Relaxed structures from a DFT study of these cases:
- the reaction La(CH3COO)3* → La vacancy + La(CH3COO)3(g) at a top La atom (originally bonded to 9 F) on LaF3(0001)
- the reaction La(CH3COO)2* + F* + CH3COOH(g) → La(CH3COO)3* + HF(g) at a top La atom (originally bonded to 9 F) on LaF3(0001)
- the reaction La* + 3 F* → La vacancy + LaF3(g) at a top La atom (originally bonded to 9 F) on LaF3(0001)
- the reaction La* + 3 F* + 3 CH3COOH(g) → La vacancy + La(CH3COO)3(g) + 3 HF(g) at a top La atom (originally bonded to 9 F) on LaF3(0001)
- the etch reaction LaF3(s) + 3 CH3COOH(g) → La(CH3COO)3(g) + 3 HF(g) of bulk LaF3 (P-3c1)
- a top La atom (originally bonded to 9 F) carrying 2 CH3COO (the surface has 2 F fewer) on LaF3(0001)
- a top La atom (originally bonded to 9 F) carrying 3 CH3COO (the surface has 3 F fewer) on LaF3(0001)

They can include metastable forms and reference structures, such as a clean host or a free molecule. Learned potentials proposed many of the starting structures, and made any amorphous part.

A molecule (6 C, 9 H, 1 La and 6 O atoms), relaxed in r2SCAN+rVV10:
22
pbc="F F F"
La 0.017 -0.005 0.003
O 1.604 -1.511 -1.074
C 2.285 -0.55 -1.557
C 3.477 -0.847 -2.413
O 1.948 0.656 -1.339
H 4.171 -0.01 -2.41
H 3.129 -1.002 -3.436
H 3.96 -1.765 -2.085
O -2.105 -0.866 -0.828
C -2.492 0.282 -1.22
C -3.841 0.419 -1.856
O -1.752 1.303 -1.064
H -3.961 -0.344 -2.625
H -4.603 0.229 -1.098
H -3.978 1.413 -2.271
O 0.028 -0.858 2.286
C 0.263 0.29 2.782
C 0.366 0.442 4.268
O 0.388 1.307 2.03
H 0.86 -0.425 4.701
H -0.646 0.48 4.677
H 0.882 1.363 4.528
